Relaxed point defects in SnPOF7 (Pbca)

Each is one defect in a periodic cell, named by the atoms that it adds and removes. Nearby atoms may have rearranged, and its site needn't be the most stable one. Unless it was free, the lattice is the bulk crystal's, which may come from another functional.

One F vacancy (F55O8P8Sn8, atomic moments summing to 0.7 μB), loosely relaxed in r2SCAN+rVV10:
79
Lattice="-10.0151 0 0 0 0 -10.4497 0 -11.0096 0" pbc="T T T"
F -7.908 -1.411 -10.169
F -7.099 -6.928 -10.144
F -1.936 -6.759 -10.121
F -3.058 -1.26 -10.11
Sn -8.463 -10.589 -9.952
Sn -6.553 -5.091 -9.931
O -9.387 -8.693 -9.806
O -5.66 -3.184 -9.835
F -4.643 -5.747 -9.305
F -0.358 -0.244 -9.301
F -9.578 -6.285 -9.192
F -5.432 -0.776 -9.227
P -5.536 -2.199 -8.753
P -9.492 -7.711 -8.719
F -8.009 -10.45 -8.087
F -7.023 -4.895 -8.083
F -3.329 -7.714 -7.947
F -4.322 -2.432 -7.888
F -1.662 -2.195 -7.901
F -5.676 -7.936 -7.827
F -0.689 -7.924 -7.848
F -9.327 -2.429 -7.827
F -6.672 -2.192 -7.763
F -8.345 -7.728 -7.742
F -3 -10.421 -7.62
F -1.878 -4.904 -7.602
P -4.465 -7.699 -6.954
P -0.507 -2.195 -6.93
F -4.566 -6.269 -6.502
F -0.392 -0.763 -6.48
F -5.36 -0.232 -6.38
F -9.584 -5.739 -6.305
O -4.355 -8.679 -5.867
Sn -3.437 -10.576 -5.753
O -0.599 -3.162 -5.833
Sn -1.49 -5.093 -5.719
F -2.127 -6.911 -5.596
F -6.914 -6.805 -5.635
F -8.041 -1.264 -5.564
F -2.877 -1.394 -5.538
F -3.026 -4.227 -4.951
F -1.924 -9.749 -4.923
F -7.122 -9.587 -4.865
F -7.78 -4.099 -4.842
O -9.481 -7.953 -4.694
Sn -6.563 -0.409 -4.706
Sn -8.354 -5.963 -4.643
O -5.61 -2.295 -4.607
F -4.645 -10.738 -4.08
F -0.405 -5.235 -4.016
F -5.347 -4.702 -3.96
F -9.582 -10.357 -3.929
P -9.587 -8.892 -3.577
P -5.484 -3.269 -3.518
F -6.997 -0.601 -2.84
F -3.385 -8.801 -2.711
F -0.796 -8.701 -2.711
F -1.683 -3.266 -2.714
F -8.466 -8.749 -2.556
F -9.339 -3.053 -2.6
F -4.283 -3.019 -2.636
F -5.734 -8.566 -2.547
F -6.628 -3.282 -2.532
F -3.01 -6.099 -2.393
F -2.003 -0.554 -2.378
P -4.503 -8.8 -1.701
P -0.541 -3.272 -1.732
F -0.436 -4.697 -1.256
F -9.677 -10.743 -1.156
F -4.605 -10.225 -1.234
F -5.355 -5.264 -1.164
O -4.369 -7.814 -0.623
O -0.645 -2.291 -0.646
Sn -3.429 -5.924 -0.523
F -8.02 -4.327 -0.451
Sn -1.571 -0.397 -0.507
F -6.986 -9.738 -0.377
F -2.148 -9.582 -0.297
F -2.892 -4.086 -0.323

Zr in place of one P atom (F56O8P7Sn8Zr, charge -1), loosely relaxed in r2SCAN+rVV10:
80
Lattice="-10.0151 0 0 0 0 -10.4497 0 -11.0096 0" pbc="T T T"
O -9.437 -8.532 -10.202
F -2.984 -1.298 -10.152
Sn -8.526 -10.254 -10.083
F -2.057 -6.644 -10.049
Sn -6.838 -5.054 -9.799
O -5.811 -3.16 -9.817
F -7.138 -7.009 -9.671
F -7.9 -1.026 -9.724
F -0.357 -0.15 -9.377
F -4.832 -5.747 -9.195
F -9.058 -5.553 -9.189
F -5.299 -0.795 -9.215
P -5.517 -2.206 -8.745
Zr -9.172 -7.47 -8.591
F -8.157 -9.463 -8.222
F -1.586 -2.199 -8.012
F -3.358 -7.641 -7.859
F -6.922 -4.722 -7.906
F -9.268 -2.519 -7.867
F -4.282 -2.55 -7.946
F -5.648 -8.171 -7.752
F -0.771 -7.898 -7.671
F -6.585 -2.093 -7.682
F -2.995 -10.378 -7.624
F -2.191 -4.846 -7.541
P -0.462 -2.235 -7.005
P -4.487 -7.758 -6.873
F -8.003 -7.192 -6.882
F -0.289 -0.796 -6.587
F -4.802 -6.351 -6.459
F -9.842 -5.753 -6.435
F -5.276 -0.289 -6.372
O -0.622 -3.179 -5.904
O -4.302 -8.722 -5.778
Sn -3.364 -10.588 -5.748
Sn -1.656 -5.056 -5.702
F -2.763 -1.402 -5.64
F -2.432 -6.815 -5.473
F -7.979 -1.38 -5.526
F -7.784 -4.417 -5.237
Sn -8.369 -6.238 -4.988
F -7.08 -9.766 -4.901
F -3.075 -4.053 -4.871
F -1.89 -9.771 -4.843
O -9.45 -8.035 -4.774
F -6.626 -7.063 -4.791
O -5.544 -2.458 -4.686
Sn -6.455 -0.559 -4.697
F -4.55 -10.867 -4.075
F -0.461 -5.31 -4.144
F -5.308 -4.881 -4.087
F -9.59 -10.387 -3.986
P -9.513 -8.929 -3.614
P -5.517 -3.475 -3.622
F -8.412 -6.181 -3.039
F -6.78 -3.543 -2.806
F -6.834 -0.79 -2.824
F -8.338 -8.866 -2.668
F -3.351 -8.755 -2.688
F -0.679 -8.668 -2.715
F -9.418 -3.225 -2.67
F -5.691 -8.602 -2.564
F -1.758 -3.439 -2.621
F -4.451 -3.21 -2.587
F -1.976 -0.722 -2.447
F -3.292 -6.049 -2.291
P -4.482 -8.834 -1.69
P -0.553 -3.423 -1.716
F -9.615 -10.919 -1.29
F -4.539 -10.287 -1.302
F -0.456 -4.83 -1.2
F -5.631 -5.404 -0.998
O -0.602 -2.405 -0.657
O -4.399 -7.905 -0.557
F -7.995 -4.137 -0.567
Sn -1.503 -0.476 -0.592
F -2.117 -9.662 -0.489
F -6.853 -9.745 -0.448
Sn -3.643 -5.923 -0.397
F -3.12 -4.073 -0.258

Zr in place of one P atom (F56O8P7Sn8Zr, charge +1), loosely relaxed in r2SCAN+rVV10:
80
Lattice="-10.0151 0 0 0 0 -10.4497 0 -11.0096 0" pbc="T T T"
F -2.182 -6.573 -10.185
F -1.5 -9.073 -10.059
Sn -6.956 -5.194 -10.034
F -7.85 -1.392 -10.012
F -2.928 -0.713 -9.946
O -5.87 -3.385 -9.788
Sn -8.125 -10.555 -9.564
F -9.581 -6.002 -9.393
F -4.9 -5.845 -9.435
O -9.079 -8.679 -9.271
F -5.332 -1.063 -9.104
F -0.127 -0.209 -9.001
Zr -0.779 -7.412 -8.897
P -5.571 -2.484 -8.673
F -8.446 -8.02 -8.176
F -3.582 -7.916 -8.173
F -7.244 -5.131 -8.139
F -1.614 -2.398 -8.083
F -4.316 -2.862 -7.92
F -9.267 -2.533 -7.905
F -5.901 -8.05 -7.775
F -7.613 -10.633 -7.727
F -1.761 -5.828 -7.705
F -2.869 -10.505 -7.594
F -6.625 -2.416 -7.599
F -0.95 -8.318 -7.235
P -0.497 -2.418 -7.063
P -4.607 -7.842 -7.038
F -4.56 -6.391 -6.645
F -0.46 -1.048 -6.455
F -9.604 -5.998 -6.37
F -5.319 -0.296 -6.416
O -0.62 -3.513 -6.097
O -4.345 -8.782 -5.953
Sn -3.403 -10.696 -5.759
Sn -1.478 -5.373 -5.73
F -6.853 -6.845 -5.573
F -2.919 -1.546 -5.583
F -8.11 -1.304 -5.511
F -3.075 -4.386 -5.393
F -2.169 -7.067 -5.191
F -7.862 -4.157 -5.039
F -7.13 -9.586 -4.932
F -1.957 -9.934 -4.776
Sn -6.582 -0.412 -4.782
Sn -8.341 -5.99 -4.725
O -5.646 -2.309 -4.692
O -9.293 -7.846 -4.517
F -4.65 -10.777 -4.116
F -0.269 -5.279 -4.09
F -5.386 -4.704 -4.062
F -9.596 -10.211 -3.784
P -5.577 -3.283 -3.603
P -9.411 -8.775 -3.392
F -3.392 -8.585 -2.976
F -7.897 -6.067 -2.856
F -6.967 -0.575 -2.897
F -1.696 -2.751 -2.817
F -5.755 -8.507 -2.725
F -6.761 -3.303 -2.675
F -4.403 -3.039 -2.675
F -9.349 -2.776 -2.655
F -0.574 -8.434 -2.501
F -8.251 -8.783 -2.43
F -3.028 -5.758 -2.414
F -1.864 -10.729 -1.976
P -4.484 -8.677 -1.943
P -0.575 -2.92 -1.815
F -4.467 -10.09 -1.439
F -0.65 -4.364 -1.411
F -5.621 -5.16 -1.273
O -4.317 -7.705 -0.853
F -9.433 -10.413 -0.76
Sn -3.771 -5.702 -0.652
O -0.646 -1.986 -0.686
F -8.265 -4.144 -0.495
F -3.091 -3.972 -0.169
Sn -1.295 -0.055 -0.188
F -7.187 -7.016 -0.087
F -6.639 -9.756 -0.008

Zr in place of one P atom (F56O8P7Sn8Zr, atomic moments summing to 0.8 μB), loosely relaxed in r2SCAN+rVV10:
80
Lattice="-10.0151 0 0 0 0 -10.4497 0 -11.0096 0" pbc="T T T"
O -9.517 -8.3 -10.208
F -2.984 -1.279 -10.179
F -2.034 -6.718 -10.012
Sn -8.581 -10.135 -9.931
Sn -6.649 -4.967 -9.897
O -5.719 -3.081 -9.848
F -7.414 -6.82 -9.654
F -7.861 -0.867 -9.555
F -4.826 -5.767 -9.258
F -0.374 -0.015 -9.304
F -5.262 -0.733 -9.156
F -9.622 -5.462 -9.129
P -5.43 -2.162 -8.734
Zr -9.179 -7.151 -8.337
F -8.184 -9.214 -8.188
F -0.682 -8.295 -8.103
F -1.507 -2.283 -8.124
F -7.102 -4.729 -8.048
F -4.18 -2.517 -7.971
F -5.621 -8.219 -7.892
F -9.183 -2.614 -7.943
F -3.331 -7.651 -7.847
F -3.009 -10.423 -7.675
F -6.498 -2.158 -7.671
F -2.422 -4.91 -7.54
P -0.398 -2.373 -7.104
P -4.513 -7.825 -6.932
F -7.891 -7.021 -6.72
F -0.065 -6.112 -6.621
F -0.236 -0.963 -6.599
F -4.907 -6.442 -6.492
F -5.256 -0.337 -6.387
O -0.584 -3.38 -6.061
Sn -3.339 -10.635 -5.791
O -4.356 -8.797 -5.846
Sn -1.72 -5.144 -5.767
F -2.722 -1.444 -5.667
F -7.925 -1.445 -5.503
F -2.498 -6.878 -5.437
F -7.895 -4.514 -5.283
F -7.09 -9.786 -4.943
F -1.86 -9.765 -4.943
O -9.422 -8.097 -4.758
Sn -8.378 -6.289 -4.754
F -2.971 -4.088 -4.769
O -5.485 -2.458 -4.662
Sn -6.422 -0.562 -4.698
F -6.623 -7.048 -4.514
F -0.344 -5.414 -4.315
F -4.511 -10.883 -4.098
F -5.258 -4.871 -4.056
F -9.587 -10.477 -4.016
P -9.518 -9.027 -3.621
P -5.471 -3.463 -3.591
F -8.526 -6.225 -2.814
F -6.76 -3.536 -2.806
F -6.799 -0.758 -2.819
F -8.353 -8.957 -2.665
F -3.366 -8.807 -2.687
F -0.697 -8.764 -2.741
F -5.715 -8.668 -2.582
F -1.72 -3.302 -2.619
F -9.378 -3.187 -2.636
F -4.429 -3.202 -2.531
F -1.891 -0.594 -2.434
F -3.12 -6.043 -2.324
P -4.506 -8.839 -1.701
P -0.534 -3.323 -1.691
F -9.596 -10.771 -1.172
F -4.587 -10.262 -1.217
F -0.49 -4.73 -1.174
F -5.525 -5.368 -1.094
O -4.425 -7.849 -0.616
O -0.554 -2.293 -0.641
Sn -1.505 -0.394 -0.557
F -8.018 -4.189 -0.512
F -2.122 -9.585 -0.423
F -7.008 -9.487 -0.376
Sn -3.527 -5.946 -0.45
F -3.076 -4.088 -0.235

Ti in place of one Sn atom (F56O8P8Sn7Ti), loosely relaxed in r2SCAN+rVV10:
80
Lattice="-10.0151 0 0 0 0 -10.4497 0 -11.0096 0" pbc="T T T"
F -7.965 -1.324 -10.177
F -7.1 -6.935 -10.128
F -1.941 -6.751 -10.145
F -3.048 -1.277 -10.102
Ti -8.477 -10.636 -9.962
Sn -6.565 -5.098 -9.923
O -9.381 -8.741 -9.817
O -5.64 -3.191 -9.82
F -4.64 -5.747 -9.303
F -0.346 -0.253 -9.293
F -9.579 -6.318 -9.206
F -5.413 -0.787 -9.217
P -9.509 -7.754 -8.752
P -5.509 -2.209 -8.739
F -8.037 -10.508 -8.237
F -6.991 -4.922 -8.053
F -0.723 -7.947 -7.892
F -3.348 -7.689 -7.928
F -4.307 -2.439 -7.859
F -1.652 -2.211 -7.941
F -5.698 -7.931 -7.807
F -9.314 -2.452 -7.84
F -6.66 -2.196 -7.762
F -8.386 -7.767 -7.736
F -3.003 -10.405 -7.621
F -2.006 -4.922 -7.614
P -0.506 -2.214 -6.963
P -4.484 -7.697 -6.937
F -4.595 -6.274 -6.464
F -0.386 -0.791 -6.493
F -9.663 -5.772 -6.376
F -5.348 -0.244 -6.376
O -4.364 -8.685 -5.859
O -0.62 -3.196 -5.879
Sn -3.428 -10.575 -5.751
Sn -1.56 -5.085 -5.749
F -6.965 -6.786 -5.556
F -2.865 -1.4 -5.572
F -8.029 -1.245 -5.581
F -2.137 -6.909 -5.537
F -1.936 -9.734 -4.9
F -7.113 -9.596 -4.898
F -3.044 -4.222 -4.9
F -7.882 -4.102 -4.929
Sn -8.452 -5.929 -4.71
Sn -6.548 -0.417 -4.7
O -9.385 -7.819 -4.571
O -5.627 -2.315 -4.591
F -4.631 -10.757 -4.08
F -0.35 -5.244 -4.081
F -9.593 -10.227 -3.959
F -5.416 -4.726 -3.985
P -9.494 -8.802 -3.487
P -5.519 -3.303 -3.512
F -8.006 -6.076 -2.844
F -6.993 -0.583 -2.835
F -3.328 -8.836 -2.679
F -1.653 -3.279 -2.71
F -0.689 -8.578 -2.612
F -5.677 -8.536 -2.602
F -9.317 -3.067 -2.585
F -4.313 -3.078 -2.632
F -8.348 -8.797 -2.507
F -6.666 -3.301 -2.533
F -3.02 -6.098 -2.402
F -2.008 -0.559 -2.344
P -4.481 -8.792 -1.712
P -0.519 -3.286 -1.715
F -0.419 -4.715 -1.252
F -4.663 -10.207 -1.233
F -5.367 -5.25 -1.15
F -9.68 -10.741 -1.112
O -4.367 -7.808 -0.631
O -0.631 -2.306 -0.632
Sn -3.44 -5.911 -0.53
Sn -1.56 -0.398 -0.475
F -2.892 -4.076 -0.351
F -7.1 -9.852 -0.299
F -2.192 -9.593 -0.288
F -8.055 -4.232 -0.302

Ti in place of one Sn atom (F56O8P8Sn7Ti, charge +2), loosely relaxed in r2SCAN+rVV10:
80
Lattice="-10.0151 0 0 0 0 -10.4497 0 -11.0096 0" pbc="T T T"
F -7.195 -6.946 -10.059
F -9.597 -0.528 -10.126
F -1.845 -6.78 -9.964
Sn -6.501 -5.151 -9.87
F -2.761 -1.1 -9.893
O -9.632 -8.204 -9.757
O -5.443 -3.332 -9.661
F -4.601 -5.835 -9.211
F -9.59 -5.833 -9.085
F -5.209 -0.931 -9.07
F -9.615 -9.42 -8.956
P -5.31 -2.351 -8.58
P -9.619 -7.207 -8.533
F -7.008 -4.997 -8.02
F -1.457 -2.108 -7.946
F -5.739 -7.824 -7.767
F -3.371 -7.717 -7.815
F -8.419 -7.473 -7.691
F -0.784 -7.465 -7.664
F -4.111 -2.563 -7.697
F -3.174 -10.374 -7.597
F -1.941 -4.842 -7.592
F -9.146 -2.265 -7.605
F -6.481 -2.323 -7.621
P -4.542 -7.649 -6.862
P -0.428 -2.094 -6.846
F -4.575 -6.218 -6.409
F -9.609 -5.565 -6.397
F -0.412 -0.656 -6.39
F -5.483 -0.231 -6.303
O -4.505 -8.652 -5.786
O -0.627 -3.08 -5.783
Sn -3.533 -10.518 -5.72
Sn -1.573 -4.977 -5.706
F -6.928 -6.715 -5.593
F -2.105 -6.809 -5.478
F -2.96 -1.324 -5.504
F -8.167 -1.252 -5.212
F -2.088 -9.615 -4.864
F -3.098 -4.118 -4.926
F -7.811 -3.992 -4.862
O -9.333 -7.705 -4.736
Sn -8.389 -5.822 -4.739
F -7.201 -9.638 -4.629
Sn -6.568 -0.426 -4.6
O -5.647 -2.26 -4.385
F -9.796 -10.065 -4.18
F -0.32 -5.23 -4.094
F -4.742 -10.736 -3.982
F -5.415 -4.729 -3.988
P -9.674 -8.655 -3.679
P -5.488 -3.351 -3.412
F -0.922 -8.316 -2.938
F -8.009 -6.058 -2.87
F -1.678 -3.627 -2.713
F -3.431 -8.943 -2.596
F -9.318 -3.37 -2.601
F -4.259 -3.193 -2.56
F -7.091 -0.496 -2.562
F -8.675 -8.781 -2.537
F -6.614 -3.384 -2.403
F -2.378 -0.933 -2.427
F -5.765 -8.519 -2.328
F -2.952 -6.215 -2.256
F -9.663 -0.466 -2.051
P -0.526 -3.63 -1.749
P -4.506 -8.832 -1.555
F -0.385 -5.036 -1.245
F -4.715 -10.247 -1.058
F -5.304 -5.372 -1.072
Ti -8.15 -0.372 -0.927
Sn -1.456 -0.7 -0.762
F -1.453 -9.792 -0.671
O -0.644 -2.611 -0.692
O -4.23 -7.91 -0.451
Sn -3.368 -5.984 -0.397
F -7.494 -9.877 -0.349
F -7.971 -4.251 -0.269
F -2.794 -4.16 -0.251
F -7.268 -1.686 -0.204

Ti in place of one Sn atom (F56O8P8Sn7Ti, charge -2), loosely relaxed in r2SCAN+rVV10:
80
Lattice="-10.0151 0 0 0 0 -10.4497 0 -11.0096 0" pbc="T T T"
F -8.098 -1.255 -10.213
F -3.213 -1.244 -10.163
F -1.978 -6.758 -10.074
Sn -6.8 -5.18 -10.123
O -5.778 -3.021 -10.053
Ti -8.657 -10.574 -9.923
O -9.517 -8.81 -9.663
F -4.674 -5.801 -9.483
F -7.717 -7.397 -9.414
F -0.5 -0.245 -9.312
F -5.508 -0.661 -9.223
F -9.556 -6.22 -9.049
P -5.608 -2.142 -8.91
P -9.225 -7.695 -8.692
F -8.126 -10.581 -8.209
F -6.925 -4.854 -8.153
F -4.399 -2.435 -8.034
F -5.61 -7.92 -7.911
F -3.248 -7.629 -7.928
F -9.352 -2.44 -7.945
F -6.722 -2.153 -7.876
F -1.703 -2.217 -7.948
F -0.551 -7.806 -7.845
F -3.119 -10.359 -7.688
F -1.907 -4.881 -7.58
F -8.406 -7.928 -7.39
P -4.432 -7.645 -7.008
P -0.51 -2.197 -7.03
F -4.589 -6.221 -6.553
F -0.384 -0.761 -6.591
F -5.388 -0.228 -6.41
F -9.547 -5.694 -6.322
O -4.36 -8.619 -5.906
O -0.56 -3.143 -5.911
Sn -3.469 -10.537 -5.809
Sn -1.46 -5.054 -5.722
F -2.89 -1.352 -5.631
F -8.032 -1.321 -5.605
F -2.119 -6.85 -5.493
F -6.86 -6.773 -5.398
F -1.954 -9.709 -4.98
F -7.169 -9.65 -4.936
F -2.946 -4.153 -4.919
F -7.771 -4.091 -4.807
Sn -6.561 -0.459 -4.734
Sn -8.392 -5.904 -4.642
O -5.54 -2.285 -4.587
O -9.364 -7.787 -4.53
F -4.661 -10.721 -4.136
F -0.277 -5.223 -4.058
F -5.273 -4.692 -4.085
F -9.648 -10.201 -3.973
P -9.516 -8.788 -3.471
P -5.325 -3.295 -3.539
F -7.001 -0.605 -2.871
F -8.008 -6.105 -2.758
F -4.057 -3.062 -2.768
F -3.343 -8.935 -2.723
F -5.667 -8.564 -2.641
F -0.709 -8.549 -2.605
F -1.191 -3.162 -2.57
F -8.37 -8.838 -2.493
F -6.404 -3.305 -2.489
F -2.66 -6.319 -2.366
F -2.177 -0.535 -2.437
F -8.995 -3.06 -2.344
P -4.476 -8.85 -1.732
F -5.019 -5.339 -1.578
P -0.151 -3.372 -1.363
F -4.738 -10.266 -1.284
F -0.552 -4.876 -1.317
F -9.796 -10.717 -1.146
O -4.351 -7.87 -0.663
Sn -3.369 -5.879 -0.606
Sn -1.655 -0.502 -0.571
O -0.701 -2.274 -0.484
F -2.285 -9.684 -0.394
F -7.245 -9.838 -0.288
F -2.886 -4.044 -0.282
F -9.041 -3.755 -0.22

Ti in place of one Sn atom (F56O8P8Sn7Ti, charge -1, atomic moments summing to 0.8 μB), loosely relaxed in r2SCAN+rVV10:
80
Lattice="-10.0151 0 0 0 0 -10.4497 0 -11.0096 0" pbc="T T T"
F -7.331 -7.029 -10.25
Sn -6.767 -5.138 -10.214
F -3.119 -1.327 -10.188
F -7.964 -1.265 -10.126
Ti -8.567 -10.602 -9.956
F -2.046 -6.811 -10.009
O -5.691 -3.066 -10.019
O -9.489 -8.711 -9.833
F -4.824 -5.792 -9.416
F -0.402 -0.209 -9.319
F -9.695 -6.286 -9.204
F -5.407 -0.708 -9.192
P -5.492 -2.186 -8.874
P -9.552 -7.72 -8.767
F -7.206 -4.911 -8.319
F -8.154 -10.43 -8.219
F -4.266 -2.485 -8.036
F -3.362 -7.607 -7.909
F -9.283 -2.376 -7.858
F -1.627 -2.143 -7.932
F -5.709 -7.937 -7.826
F -0.699 -7.943 -7.816
F -8.372 -7.707 -7.817
F -6.59 -2.233 -7.826
F -3.011 -10.326 -7.637
F -1.997 -4.858 -7.565
P -0.466 -2.151 -6.971
P -4.516 -7.655 -6.944
F -4.674 -6.233 -6.48
F -0.34 -0.729 -6.493
F -5.322 -0.228 -6.387
F -9.657 -5.743 -6.348
O -4.379 -8.635 -5.859
O -0.567 -3.137 -5.89
Sn -3.419 -10.523 -5.767
Sn -1.532 -5.006 -5.706
F -7.957 -1.292 -5.604
F -2.824 -1.338 -5.611
F -6.997 -6.8 -5.522
F -2.176 -6.81 -5.487
F -1.927 -9.658 -4.939
F -7.113 -9.635 -4.91
F -7.814 -4.086 -4.945
F -3.007 -4.103 -4.888
Sn -8.452 -5.883 -4.679
Sn -6.497 -0.444 -4.706
O -5.504 -2.3 -4.57
O -9.397 -7.772 -4.51
F -4.604 -10.729 -4.093
F -0.323 -5.2 -4.063
F -5.33 -4.73 -4.046
F -9.601 -10.189 -3.932
P -5.358 -3.32 -3.524
P -9.504 -8.771 -3.441
F -7.994 -6.002 -2.807
F -6.948 -0.602 -2.845
F -4.119 -3.152 -2.688
F -3.312 -8.929 -2.649
F -5.648 -8.584 -2.591
F -0.692 -8.56 -2.559
F -8.345 -8.774 -2.477
F -6.477 -3.312 -2.509
F -9.089 -3.165 -2.464
F -1.295 -3.226 -2.47
F -2.032 -0.547 -2.436
F -2.875 -6.233 -2.326
P -4.466 -8.873 -1.683
F -5.231 -5.398 -1.386
P -0.151 -3.43 -1.379
F -4.694 -10.293 -1.235
F -0.587 -4.914 -1.218
F -9.683 -10.763 -1.146
O -4.353 -7.905 -0.594
Sn -1.567 -0.546 -0.568
Sn -3.459 -5.944 -0.513
O -0.559 -2.311 -0.445
F -7.182 -9.808 -0.283
F -2.209 -9.744 -0.336
F -8.918 -3.829 -0.325
F -2.974 -4.111 -0.204

Ti in place of one Sn atom (F56O8P8Sn7Ti, charge +1, atomic moments summing to 0.9 μB), loosely relaxed in r2SCAN+rVV10:
80
Lattice="-10.0151 0 0 0 0 -10.4497 0 -11.0096 0" pbc="T T T"
F -6.942 -7.068 -10.192
O -9.541 -8.26 -10.14
F -9.693 -0.319 -10.122
F -1.904 -6.741 -10.032
F -2.82 -1.131 -9.932
Sn -6.552 -5.228 -9.832
O -5.565 -3.319 -9.667
F -4.589 -5.777 -9.202
F -9.411 -6.353 -9.065
F -5.269 -0.931 -9.065
P -9.512 -7.881 -8.619
P -5.387 -2.357 -8.583
F -9.564 -9.477 -8.353
F -6.946 -5.017 -7.965
F -1.495 -2.041 -7.946
F -5.686 -7.813 -7.773
F -3.322 -7.708 -7.82
F -0.738 -7.654 -7.759
F -8.26 -7.762 -7.733
F -4.177 -2.592 -7.718
F -9.173 -2.151 -7.652
F -3.201 -10.396 -7.591
F -2.003 -4.793 -7.631
F -6.534 -2.294 -7.596
P -4.489 -7.633 -6.872
P -0.447 -2.051 -6.862
F -4.526 -6.204 -6.411
F -9.568 -5.563 -6.427
F -0.452 -0.637 -6.341
F -5.523 -0.192 -6.275
O -4.466 -8.631 -5.787
Sn -1.508 -5.027 -5.794
O -0.603 -3.083 -5.841
Sn -3.553 -10.516 -5.714
F -2.062 -6.848 -5.518
F -6.856 -6.712 -5.545
F -3.041 -1.344 -5.504
F -8.192 -1.233 -5.173
F -2.988 -4.182 -4.912
F -7.761 -3.978 -4.897
F -2.102 -9.692 -4.805
Sn -8.362 -5.81 -4.788
O -9.3 -7.688 -4.737
F -7.202 -9.605 -4.589
Sn -6.597 -0.401 -4.565
O -5.67 -2.227 -4.36
F -9.782 -10.034 -4.183
F -0.285 -5.207 -4.132
F -4.765 -10.719 -3.96
F -5.376 -4.69 -3.992
P -9.655 -8.624 -3.678
P -5.496 -3.325 -3.395
F -0.913 -8.289 -2.951
F -7.989 -6.023 -2.909
F -1.641 -3.599 -2.684
F -3.475 -8.839 -2.647
F -8.669 -8.755 -2.525
F -9.289 -3.368 -2.544
F -4.27 -3.139 -2.545
F -7.158 -0.479 -2.527
F -6.626 -3.384 -2.397
F -2.382 -0.956 -2.44
F -5.805 -8.512 -2.321
F -3.011 -6.119 -2.292
F -9.715 -0.349 -2.037
P -0.509 -3.589 -1.698
P -4.519 -8.771 -1.569
F -0.395 -4.982 -1.162
F -4.67 -10.2 -1.081
F -5.317 -5.28 -1.055
Ti -8.213 -0.282 -0.885
Sn -1.511 -0.635 -0.765
F -1.682 -9.746 -0.711
O -0.61 -2.521 -0.684
O -4.258 -7.842 -0.477
Sn -3.391 -5.901 -0.415
F -7.37 -9.895 -0.289
F -2.814 -4.06 -0.29
F -8.003 -4.302 -0.233
F -7.465 -1.678 -0.165

Bi in place of one Sn atom (BiF56O8P8Sn7, charge +1), loosely relaxed in r2SCAN+rVV10:
80
Lattice="-10.0151 0 0 0 0 -10.4497 0 -11.0096 0" pbc="T T T"
F -7.137 -6.93 -10.16
F -7.915 -1.418 -10.18
F -1.897 -6.802 -10.14
F -3.145 -1.337 -10.097
Bi -8.517 -10.559 -9.944
Sn -6.523 -5.113 -9.919
O -9.423 -8.608 -9.848
O -5.592 -3.214 -9.735
F -4.61 -5.788 -9.3
F -0.412 -0.25 -9.318
F -9.576 -6.202 -9.211
F -5.438 -0.819 -9.083
P -9.513 -7.616 -8.733
P -5.481 -2.259 -8.628
F -6.983 -5.006 -8.055
F -8.053 -10.462 -8.027
F -0.709 -7.855 -7.88
F -3.349 -7.74 -7.941
F -1.666 -2.204 -7.897
F -5.699 -7.954 -7.799
F -8.359 -7.71 -7.776
F -4.27 -2.462 -7.759
F -9.337 -2.445 -7.796
F -6.639 -2.286 -7.662
F -2.986 -10.486 -7.609
F -1.956 -4.93 -7.617
P -4.475 -7.727 -6.936
P -0.528 -2.224 -6.905
F -4.575 -6.302 -6.47
F -9.642 -5.757 -6.373
F -0.401 -0.796 -6.446
F -5.347 -0.263 -6.356
O -4.355 -8.718 -5.862
O -0.635 -3.209 -5.828
Sn -3.426 -10.607 -5.735
Sn -1.564 -5.114 -5.738
F -2.105 -6.954 -5.582
F -8.026 -1.225 -5.584
F -6.95 -6.757 -5.549
F -2.863 -1.425 -5.507
F -1.93 -9.756 -4.9
F -7.109 -9.594 -4.912
F -3.061 -4.265 -4.906
F -7.896 -4.069 -4.859
Sn -8.436 -5.91 -4.694
Sn -6.55 -0.414 -4.674
O -9.357 -7.821 -4.624
O -5.635 -2.302 -4.553
F -4.638 -10.756 -4.058
F -0.353 -5.275 -4.07
F -9.586 -10.234 -4.007
F -5.431 -4.723 -3.969
P -9.489 -8.804 -3.549
P -5.514 -3.303 -3.487
F -3.321 -8.772 -2.771
F -8.02 -6.104 -2.821
F -7.02 -0.533 -2.805
F -0.688 -8.578 -2.678
F -1.64 -3.333 -2.706
F -5.68 -8.499 -2.635
F -9.3 -3.057 -2.579
F -4.289 -3.092 -2.626
F -8.36 -8.815 -2.538
F -6.642 -3.288 -2.484
F -2.972 -6.048 -2.382
F -2.035 -0.611 -2.447
P -4.458 -8.75 -1.787
P -0.501 -3.305 -1.725
F -4.602 -10.179 -1.321
F -9.696 -10.75 -1.195
F -0.36 -4.708 -1.215
F -5.323 -5.241 -1.132
O -4.323 -7.801 -0.678
O -0.638 -2.288 -0.661
Sn -1.701 -0.504 -0.565
Sn -3.388 -5.908 -0.508
F -6.93 -9.714 -0.286
F -2.114 -9.658 -0.338
F -8 -4.185 -0.271
F -2.808 -4.086 -0.285
